Relaxed structures: Fm-3m Al(100) on Pm-3m CsPbCl3(100)

20 cells of Al(100) on 5 of CsPbCl3(100), with [03-1] along [012]; the film is strained by +0.0% and +0.0% in the plane and +0.1% along its normal. The learned potential PET-MAD placed the film on the substrate, for up to three pairs of terminations. DFT then relaxed up to 6 Å on each side of the interface, with the rest of the substrate held and the rest of the film rigid, and the same atoms of each slab alone.

The interface (Al120Cl60Cs20Pb20), relaxed in r2SCAN+rVV10:
220
Lattice="5.6251 11.2503 0 -11.2503 5.6251 0 0 0 46.08" pbc="T T F"
Cl -2.85 2.801 6.668
Cl -8.475 8.427 6.668
Cl -2.85 8.427 6.668
Cl 2.775 8.427 6.668
Cl -2.85 14.052 6.668
Cs -5.633 5.624 7.212
Cs -0.008 5.624 7.212
Cs -5.633 11.249 7.212
Cs -0.008 11.249 7.212
Cs 5.617 11.249 7.212
Pb -2.825 2.815 9.438
Pb -8.45 8.44 9.438
Pb -2.825 8.44 9.438
Pb 2.801 8.44 9.438
Pb -2.825 14.065 9.438
Cl -0.009 2.798 9.576
Cl -8.457 5.627 9.572
Cl -2.832 5.626 9.572
Cl 2.793 5.627 9.572
Cl -5.634 8.424 9.576
Cl -0.009 8.424 9.576
Cl -2.832 11.252 9.572
Cl 2.793 11.252 9.572
Cl -5.634 14.049 9.576
Cl -0.009 14.049 9.576
Cs 0 0 12.364
Cl -2.813 2.813 12.364
Cs -5.625 5.625 12.364
Cs 0 5.625 12.364
Cl -8.438 8.438 12.364
Cl -2.813 8.438 12.364
Cl 2.813 8.438 12.364
Cs -5.625 11.25 12.364
Cs 0 11.25 12.364
Cl -2.813 14.063 12.364
Cl -5.625 2.813 15.176
Pb -2.813 2.813 15.176
Cl 0 2.813 15.176
Cl -8.438 5.625 15.176
Cl -2.813 5.625 15.176
Cl 2.813 5.625 15.176
Pb -8.438 8.438 15.176
Cl -5.625 8.438 15.176
Pb -2.813 8.438 15.176
Cl 0 8.438 15.176
Pb 2.813 8.438 15.176
Cl -2.813 11.25 15.176
Cl 2.813 11.25 15.176
Cl -5.625 14.063 15.176
Pb -2.813 14.063 15.176
Cs 0 0 17.989
Cl -2.813 2.813 17.989
Cs -5.625 5.625 17.989
Cs 0 5.625 17.989
Cl -8.438 8.438 17.989
Cl -2.813 8.438 17.989
Cl 2.813 8.438 17.989
Cs -5.625 11.25 17.989
Cs 0 11.25 17.989
Cl -2.813 14.063 17.989
Cl -5.625 2.813 20.801
Pb -2.813 2.813 20.801
Cl 0 2.813 20.801
Cl -8.438 5.625 20.801
Cl -2.813 5.625 20.801
Cl 2.813 5.625 20.801
Pb -8.438 8.438 20.801
Cl -5.625 8.438 20.801
Pb -2.813 8.438 20.801
Cl 0 8.438 20.801
Pb 2.813 8.438 20.801
Cl -2.813 11.25 20.801
Cl 2.813 11.25 20.801
Cl -5.625 14.063 20.801
Pb -2.813 14.063 20.801
Cs 5.528 11.169 23.344
Cs -5.778 5.567 23.42
Cs 0.076 11.065 23.437
Cs -5.567 11.489 23.367
Cs 0.064 5.632 23.472
Cl -2.282 2.895 23.611
Cl -2.321 8.272 23.613
Cl 2.587 8.485 23.596
Cl -2.869 14.432 23.592
Cl -8.936 8.129 23.675
Cl -5.706 8.559 25.388
Cl -2.806 11.194 25.563
Cl -8.233 11.3 25.627
Cl 0.039 13.858 25.56
Cl 2.928 11.267 25.822
Cl -5.534 14.167 25.779
Cl -3.368 5.631 25.955
Pb -2.963 2.828 26.307
Pb -3.072 8.398 26.303
Pb 3.051 8.5 26.422
Pb -8.319 8.701 26.368
Pb -2.731 13.819 26.363
Cl -8.079 5.584 26.71
Cl 0.004 8.219 26.71
Cl -0.081 4 26.768
Al -0.248 4.281 29.097
Al -8.123 5.423 29.076
Al 0.247 8.218 29.078
Al -5.327 11.041 29.348
Al -2.548 2.592 29.439
Al -4.226 4.855 29.351
Al 1.999 5.991 29.369
Al -1.981 6.5 29.397
Al -5.858 7.12 29.374
Al -9.83 7.629 29.438
Al -3.633 8.793 29.416
Al -7.575 9.357 29.408
Al 2.536 9.913 29.402
Al -1.408 10.514 29.379
Al 4.79 11.598 29.352
Al 0.841 12.151 29.358
Al -3.095 12.734 29.407
Al -7.001 13.283 29.402
Al -0.816 14.402 29.379
Al -4.78 14.993 29.37
Al -0.552 2.33 31.337
Al 1.676 4.017 31.328
Al -2.215 4.565 31.346
Al -6.194 5.143 31.33
Al 0.015 6.253 31.293
Al -7.86 7.364 31.338
Al 2.235 7.945 31.343
Al -1.648 8.496 31.327
Al 0.563 10.18 31.336
Al -2.797 14.722 31.339
Al -4.493 2.894 31.377
Al -10.106 5.683 31.351
Al -3.925 6.809 31.379
Al -5.614 9.072 31.376
Al 4.508 9.633 31.372
Al -3.365 10.752 31.377
Al -7.301 11.323 31.375
Al 2.817 11.878 31.372
Al -1.109 12.449 31.378
Al -5.048 13.007 31.374
Al -2.518 2.603 33.339
Al -0.269 4.3 33.309
Al -4.207 4.851 33.328
Al -8.143 5.416 33.318
Al 1.974 5.972 33.331
Al -1.949 6.537 33.33
Al -5.895 7.099 33.337
Al -9.835 7.668 33.325
Al 0.29 8.211 33.311
Al -3.632 8.784 33.334
Al -7.596 9.341 33.327
Al 2.538 9.911 33.337
Al -1.39 10.469 33.332
Al -5.336 11.039 33.344
Al 4.803 11.613 33.33
Al 0.855 12.152 33.334
Al -3.08 12.738 33.333
Al -7.035 13.291 33.332
Al -0.833 14.424 33.337
Al -4.772 14.977 33.338
Al -0.551 2.32 35.296
Al -4.489 2.882 35.296
Al 1.699 4.007 35.296
Al -2.239 4.569 35.296
Al -6.177 5.132 35.296
Al -10.114 5.695 35.296
Al 0.011 6.257 35.296
Al -3.927 6.82 35.296
Al -7.864 7.382 35.296
Al 2.261 7.945 35.296
Al -1.677 8.507 35.296
Al -5.614 9.07 35.296
Al 4.511 9.632 35.296
Al 0.574 10.195 35.296
Al -3.364 10.757 35.296
Al -7.302 11.32 35.296
Al 2.824 11.882 35.296
Al -1.114 12.445 35.296
Al -5.052 13.007 35.296
Al -2.802 14.695 35.296
Al -2.521 2.599 37.309
Al -0.271 4.287 37.309
Al -4.209 4.849 37.309
Al -8.146 5.412 37.309
Al 1.979 5.974 37.309
Al -1.959 6.537 37.309
Al -5.897 7.099 37.309
Al -9.834 7.662 37.309
Al 0.291 8.224 37.309
Al -3.646 8.787 37.309
Al -7.584 9.349 37.309
Al 2.541 9.912 37.309
Al -1.396 10.474 37.309
Al -5.334 11.037 37.309
Al 4.791 11.599 37.309
Al 0.854 12.162 37.309
Al -3.084 12.725 37.309
Al -7.021 13.287 37.309
Al -0.834 14.412 37.309
Al -4.771 14.975 37.309
Al -0.552 2.317 39.338
Al -4.489 2.879 39.338
Al 1.698 4.004 39.338
Al -2.239 4.567 39.338
Al -6.177 5.13 39.338
Al -10.114 5.692 39.338
Al 0.011 6.255 39.338
Al -3.927 6.817 39.338
Al -7.864 7.379 39.338
Al 2.261 7.942 39.338
Al -1.677 8.505 39.338
Al -5.614 9.067 39.338
Al 4.511 9.63 39.338
Al 0.573 10.192 39.338
Al -3.364 10.755 39.338
Al -7.302 11.317 39.338
Al 2.823 11.88 39.338
Al -1.114 12.442 39.338
Al -5.052 13.005 39.338
Al -2.802 14.692 39.338

The strained slab of Fm-3m Al(100) alone (Al120), relaxed in r2SCAN+rVV10:
120
Lattice="5.6251 11.2503 0 -11.2503 5.6251 0 0 0 24" pbc="T T F"
Al -2.516 2.602 7.074
Al -0.266 4.29 7.074
Al -4.203 4.852 7.074
Al -8.141 5.414 7.074
Al 1.984 5.977 7.074
Al -1.953 6.54 7.074
Al -5.891 7.102 7.074
Al -9.829 7.665 7.074
Al 0.297 8.227 7.074
Al -3.641 8.79 7.074
Al -7.579 9.352 7.074
Al 2.547 9.915 7.074
Al -1.391 10.477 7.074
Al -5.328 11.04 7.074
Al 4.797 11.602 7.074
Al 0.859 12.165 7.074
Al -3.078 12.727 7.074
Al -7.016 13.29 7.074
Al -0.828 14.415 7.074
Al -4.766 14.977 7.074
Al -0.547 2.321 9.076
Al -4.485 2.883 9.076
Al 1.703 4.008 9.076
Al -2.235 4.571 9.076
Al -6.172 5.133 9.076
Al -10.11 5.696 9.076
Al 0.015 6.258 9.076
Al -3.922 6.821 9.076
Al -7.86 7.383 9.076
Al 2.265 7.946 9.076
Al -1.672 8.508 9.076
Al -5.61 9.071 9.076
Al 4.516 9.633 9.076
Al 0.578 10.196 9.076
Al -3.36 10.759 9.076
Al -7.297 11.321 9.076
Al 2.828 11.884 9.076
Al -1.11 12.446 9.076
Al -5.047 13.009 9.076
Al -2.797 14.696 9.076
Al -2.516 2.602 11.048
Al -0.266 4.29 11.048
Al -4.204 4.852 11.048
Al -8.141 5.415 11.048
Al 1.984 5.977 11.048
Al -1.954 6.54 11.048
Al -5.891 7.102 11.048
Al -9.829 7.665 11.048
Al 0.297 8.227 11.048
Al -3.641 8.79 11.048
Al -7.579 9.352 11.048
Al 2.547 9.915 11.048
Al -1.391 10.477 11.048
Al -5.329 11.04 11.048
Al 4.797 11.603 11.048
Al 0.859 12.165 11.048
Al -3.079 12.728 11.048
Al -7.016 13.29 11.048
Al -0.828 14.415 11.048
Al -4.766 14.978 11.048
Al -0.547 2.321 13.01
Al -4.485 2.884 13.01
Al 1.703 4.009 13.01
Al -2.235 4.571 13.01
Al -6.173 5.134 13.01
Al -10.11 5.696 13.01
Al 0.015 6.259 13.01
Al -3.922 6.821 13.01
Al -7.86 7.384 13.01
Al 2.265 7.946 13.01
Al -1.672 8.509 13.01
Al -5.61 9.071 13.01
Al 4.515 9.634 13.01
Al 0.578 10.196 13.01
Al -3.36 10.759 13.01
Al -7.298 11.321 13.01
Al 2.828 11.884 13.01
Al -1.11 12.446 13.01
Al -5.047 13.009 13.01
Al -2.797 14.697 13.01
Al -2.517 2.601 15.023
Al -0.267 4.288 15.023
Al -4.205 4.851 15.023
Al -8.142 5.413 15.023
Al 1.983 5.976 15.023
Al -1.955 6.538 15.023
Al -5.892 7.101 15.023
Al -9.83 7.663 15.023
Al 0.295 8.226 15.023
Al -3.642 8.789 15.023
Al -7.58 9.351 15.023
Al 2.545 9.914 15.023
Al -1.392 10.476 15.023
Al -5.33 11.039 15.023
Al 4.795 11.601 15.023
Al 0.858 12.164 15.023
Al -3.08 12.726 15.023
Al -7.017 13.289 15.023
Al -0.83 14.414 15.023
Al -4.767 14.976 15.023
Al -0.547 2.319 17.052
Al -4.485 2.881 17.052
Al 1.703 4.006 17.052
Al -2.235 4.569 17.052
Al -6.173 5.131 17.052
Al -10.11 5.694 17.052
Al 0.015 6.256 17.052
Al -3.923 6.819 17.052
Al -7.86 7.381 17.052
Al 2.265 7.944 17.052
Al -1.673 8.506 17.052
Al -5.61 9.069 17.052
Al 4.515 9.631 17.052
Al 0.577 10.194 17.052
Al -3.36 10.756 17.052
Al -7.298 11.319 17.052
Al 2.828 11.881 17.052
Al -1.11 12.444 17.052
Al -5.048 13.006 17.052
Al -2.798 14.694 17.052

The interface (Al120Cl60Cs20Pb20), relaxed in r2SCAN+rVV10:
220
Lattice="5.6251 11.2503 0 -11.2503 5.6251 0 0 0 46.08" pbc="T T F"
Pb -2.824 2.806 6.724
Pb -8.449 8.431 6.724
Pb -2.824 8.431 6.724
Pb 2.801 8.431 6.724
Pb -2.824 14.056 6.724
Cl -0.003 2.8 7.117
Cl -8.445 5.62 7.117
Cl -2.82 5.62 7.117
Cl 2.805 5.62 7.117
Cl -5.628 8.426 7.117
Cl -0.003 8.426 7.117
Cl -2.82 11.245 7.117
Cl 2.805 11.245 7.117
Cl -5.628 14.051 7.117
Cl -0.003 14.051 7.117
Cl -2.815 2.803 9.399
Cs -5.627 5.618 9.446
Cs -0.002 5.618 9.446
Cl -8.44 8.428 9.399
Cl -2.815 8.428 9.399
Cl 2.81 8.428 9.399
Cs -5.627 11.243 9.446
Cs -0.002 11.243 9.446
Cl -2.815 14.053 9.399
Cs -5.627 16.868 9.446
Cl -5.625 2.813 12.27
Pb -2.813 2.813 12.27
Cl 0 2.813 12.27
Cl -8.438 5.625 12.27
Cl -2.813 5.625 12.27
Cl 2.813 5.625 12.27
Pb -8.438 8.438 12.27
Cl -5.625 8.438 12.27
Pb -2.813 8.438 12.27
Cl 0 8.438 12.27
Pb 2.813 8.438 12.27
Cl -2.813 11.25 12.27
Cl 2.813 11.25 12.27
Cl -5.625 14.063 12.27
Pb -2.813 14.063 12.27
Cs 0 0 15.082
Cl -2.813 2.813 15.082
Cs -5.625 5.625 15.082
Cs 0 5.625 15.082
Cl -8.438 8.438 15.082
Cl -2.813 8.438 15.082
Cl 2.813 8.438 15.082
Cs -5.625 11.25 15.082
Cs 0 11.25 15.082
Cl -2.813 14.063 15.082
Cl -5.625 2.813 17.895
Pb -2.813 2.813 17.895
Cl 0 2.813 17.895
Cl -8.438 5.625 17.895
Cl -2.813 5.625 17.895
Cl 2.813 5.625 17.895
Pb -8.438 8.438 17.895
Cl -5.625 8.438 17.895
Pb -2.813 8.438 17.895
Cl 0 8.438 17.895
Pb 2.813 8.438 17.895
Cl -2.813 11.25 17.895
Cl 2.813 11.25 17.895
Cl -5.625 14.063 17.895
Pb -2.813 14.063 17.895
Cs 0 0 20.707
Cl -2.813 2.813 20.707
Cs -5.625 5.625 20.707
Cs 0 5.625 20.707
Cl -8.438 8.438 20.707
Cl -2.813 8.438 20.707
Cl 2.813 8.438 20.707
Cs -5.625 11.25 20.707
Cs 0 11.25 20.707
Cl -2.813 14.063 20.707
Cl -8.462 5.624 23.128
Cl 0.015 8.452 23.124
Cl -0.011 14.049 23.247
Cl -2.798 5.641 23.359
Cl -5.59 8.433 23.416
Cl 2.87 11.232 23.406
Pb -2.825 2.816 23.538
Cl 0.022 2.836 23.501
Cl -8.432 11.229 23.461
Cl -2.82 11.273 23.459
Cl -5.634 14.026 23.498
Pb -2.812 14.107 23.546
Pb -8.403 8.39 23.557
Pb 2.781 8.42 23.552
Pb -2.749 8.459 23.552
Cs -5.608 5.521 25.671
Cs -11.176 5.677 25.716
Cs -0.081 5.686 25.706
Cs 0.089 11.286 25.691
Cs -5.634 11.189 25.752
Cl -3.172 2.855 26.238
Cl -2.217 8.557 26.332
Cl -8.205 7.937 26.357
Cl 2.334 8.33 26.398
Cl -2.807 14.617 26.367
Al 2.156 8.19 29.137
Al -7.982 7.63 29.179
Al -1.797 8.745 29.198
Al -2.912 14.925 29.164
Al -0.654 2.56 29.33
Al -4.615 3.123 29.329
Al 1.569 4.268 29.349
Al -2.348 4.824 29.34
Al -4.056 7.039 29.348
Al -5.716 9.301 29.347
Al -3.473 11.011 29.336
Al 2.713 12.106 29.332
Al -5.179 13.248 29.34
Al -6.305 5.369 29.391
Al -10.21 5.932 29.389
Al -0.102 6.517 29.395
Al 4.415 9.884 29.356
Al 0.46 10.422 29.388
Al -7.423 11.548 29.351
Al -1.208 12.673 29.356
Al -0.947 0.595 31.344
Al -2.632 2.841 31.315
Al -6.584 3.4 31.326
Al -0.386 4.526 31.345
Al -4.318 5.087 31.345
Al -8.259 5.652 31.322
Al 1.875 6.235 31.327
Al -2.075 6.792 31.327
Al -6.023 7.347 31.33
Al -9.933 7.908 31.32
Al 0.182 8.468 31.322
Al -3.751 9.026 31.313
Al -7.7 9.582 31.315
Al 2.433 10.139 31.32
Al -1.515 10.702 31.33
Al -5.444 11.278 31.336
Al 0.747 12.406 31.344
Al -3.192 12.974 31.31
Al -7.143 13.533 31.312
Al -4.865 15.207 31.327
Al -0.661 2.562 33.303
Al -4.604 3.12 33.3
Al 1.59 4.253 33.298
Al -2.353 4.812 33.303
Al -6.29 5.371 33.305
Al -10.224 5.937 33.303
Al -0.103 6.5 33.304
Al -4.043 7.063 33.299
Al -7.978 7.62 33.294
Al 2.147 8.187 33.294
Al -1.786 8.747 33.295
Al -5.723 9.309 33.3
Al 4.404 9.87 33.298
Al 0.463 10.435 33.304
Al -3.475 11.002 33.299
Al -7.415 11.556 33.299
Al 2.714 12.119 33.301
Al -1.229 12.682 33.3
Al -5.168 13.249 33.298
Al -2.913 14.937 33.294
Al -0.945 0.591 35.261
Al -2.632 2.841 35.261
Al -6.57 3.404 35.261
Al -0.382 4.529 35.261
Al -4.32 5.091 35.261
Al -8.257 5.654 35.261
Al 1.868 6.217 35.261
Al -2.07 6.779 35.261
Al -6.007 7.342 35.261
Al -9.945 7.904 35.261
Al 0.18 8.467 35.261
Al -3.757 9.029 35.261
Al -7.695 9.592 35.261
Al 2.431 10.154 35.261
Al -1.507 10.717 35.261
Al -5.445 11.279 35.261
Al 0.743 12.404 35.261
Al -3.195 12.967 35.261
Al -7.132 13.529 35.261
Al -4.882 15.217 35.261
Al -0.664 2.559 37.274
Al -4.602 3.121 37.274
Al 1.586 4.246 37.274
Al -2.352 4.809 37.274
Al -6.29 5.371 37.274
Al -10.227 5.934 37.274
Al -0.102 6.496 37.274
Al -4.04 7.059 37.274
Al -7.977 7.621 37.274
Al 2.148 8.184 37.274
Al -1.79 8.746 37.274
Al -5.727 9.309 37.274
Al 4.398 9.871 37.274
Al 0.461 10.434 37.274
Al -3.477 10.996 37.274
Al -7.415 11.559 37.274
Al 2.711 12.121 37.274
Al -1.227 12.684 37.274
Al -5.165 13.246 37.274
Al -2.915 14.934 37.274
Al -0.945 0.589 39.303
Al -2.632 2.839 39.303
Al -6.57 3.401 39.303
Al -0.382 4.526 39.303
Al -4.32 5.089 39.303
Al -8.257 5.651 39.303
Al 1.868 6.214 39.303
Al -2.07 6.777 39.303
Al -6.007 7.339 39.303
Al -9.945 7.902 39.303
Al 0.18 8.464 39.303
Al -3.757 9.027 39.303
Al -7.695 9.589 39.303
Al 2.43 10.152 39.303
Al -1.507 10.714 39.303
Al -5.445 11.277 39.303
Al 0.743 12.402 39.303
Al -3.195 12.964 39.303
Al -7.132 13.527 39.303
Al -4.882 15.214 39.303
